Relaxed structures: Ga2GeO5

Hydrostatic pressure was applied to Ga2GeO5. The atoms and the lattice relaxed at each pressure.

Ga2GeO5 (Pnnm), relaxed in r2SCAN (VASP):
{"group": "Pnnm", "cell": {"a": 8.131, "b": 8.297, "c": 5.863}, "sites": [["Ga", "4e", 0, 0, 0.244], ["Ga", "4g", 0.131, 0.3604, 0], ["Ge", "4g", 0.2458, 0.7516, 0], ["O", "4g", 0.0693, 0.1385, 0.5], ["O", "4g", 0.074, 0.1371, 0], ["O", "4g", 0.1004, 0.598, 0], ["O", "8h", 0.2282, 0.8737, 0.2438]]}

Ga2GeO5 (Pnnm), relaxed in PBEsol (Quantum ESPRESSO):
{"group": "Pnnm", "cell": {"a": 8.12, "b": 8.311, "c": 5.869}, "sites": [["Ga", "4e", 0, 0, 0.2441], ["Ga", "4g", 0.1308, 0.3599, 0], ["Ge", "4g", 0.2459, 0.7518, 0], ["O", "4g", 0.0679, 0.1391, 0.5], ["O", "4g", 0.073, 0.137, 0], ["O", "4g", 0.1003, 0.5976, 0], ["O", "8h", 0.2289, 0.8745, 0.2438]]}

Ga2GeO5 (Pnnm), at 5 GPa, relaxed in r2SCAN (VASP):
{"group": "Pnnm", "cell": {"a": 7.998, "b": 8.207, "c": 5.823}, "sites": [["Ga", "4e", 0, 0, 0.2441], ["Ga", "4g", 0.1313, 0.361, 0], ["Ge", "4g", 0.248, 0.7542, 0], ["O", "4g", 0.064, 0.1431, 0.5], ["O", "4g", 0.0776, 0.137, 0], ["O", "4g", 0.1018, 0.5989, 0], ["O", "8h", 0.2282, 0.8776, 0.2432]]}

Ga2GeO5 (Pnnm), at 5 GPa, relaxed in PBEsol (Quantum ESPRESSO):
{"group": "Pnnm", "cell": {"a": 7.975, "b": 8.215, "c": 5.83}, "sites": [["Ga", "4e", 0, 0, 0.2444], ["Ga", "4g", 0.1314, 0.3601, 0], ["Ge", "4g", 0.2479, 0.7546, 0], ["O", "4g", 0.0622, 0.1442, 0.5], ["O", "4g", 0.077, 0.1366, 0], ["O", "4g", 0.1018, 0.5986, 0], ["O", "8h", 0.2291, 0.8789, 0.243]]}

Ga2GeO5 (Pnnm), at 10 GPa, relaxed in r2SCAN (VASP):
{"group": "Pnnm", "cell": {"a": 7.876, "b": 8.13, "c": 5.79}, "sites": [["Ga", "4e", 0, 0, 0.2444], ["Ga", "4g", 0.1318, 0.3611, 0], ["Ge", "4g", 0.2498, 0.7566, 0], ["O", "4g", 0.059, 0.1472, 0.5], ["O", "4g", 0.0805, 0.1367, 0], ["O", "4g", 0.1031, 0.5998, 0], ["O", "8h", 0.2288, 0.8812, 0.2424]]}

Ga2GeO5 (Pnnm), at 10 GPa, relaxed in PBEsol (Quantum ESPRESSO):
{"group": "Pnnm", "cell": {"a": 7.841, "b": 8.139, "c": 5.796}, "sites": [["Ga", "4e", 0, 0, 0.2446], ["Ga", "4g", 0.1317, 0.3601, 0], ["Ge", "4g", 0.2496, 0.257, 0.5], ["O", "4g", 0.0563, 0.1485, 0.5], ["O", "4g", 0.0803, 0.1363, 0], ["O", "4g", 0.1034, 0.5995, 0], ["O", "8h", 0.2303, 0.8829, 0.2417]]}

Ga2GeO5 (Pnnm), at 20 GPa, relaxed in r2SCAN (VASP):
{"group": "Pnnm", "cell": {"a": 7.632, "b": 8.019, "c": 5.743}, "sites": [["Ga", "4e", 0, 0, 0.2443], ["Ga", "4g", 0.132, 0.3611, 0], ["Ge", "4g", 0.2445, 0.2606, 0.5], ["O", "4g", 0.0474, 0.1536, 0.5], ["O", "4g", 0.0854, 0.1363, 0], ["O", "4g", 0.1067, 0.6016, 0], ["O", "8h", 0.2329, 0.8881, 0.2392]]}

Ga2GeO5 (Pnnm), at 20 GPa, relaxed in PBEsol (Quantum ESPRESSO):
{"group": "Pnnm", "cell": {"a": 7.537, "b": 8.042, "c": 5.76}, "sites": [["Ga", "4e", 0, 0, 0.2444], ["Ga", "4g", 0.1323, 0.3597, 0], ["Ge", "4g", 0.2427, 0.2615, 0.5], ["O", "4g", 0.0419, 0.155, 0.5], ["O", "4g", 0.0853, 0.1359, 0], ["O", "4g", 0.1082, 0.6013, 0], ["O", "8h", 0.2368, 0.8913, 0.2369]]}
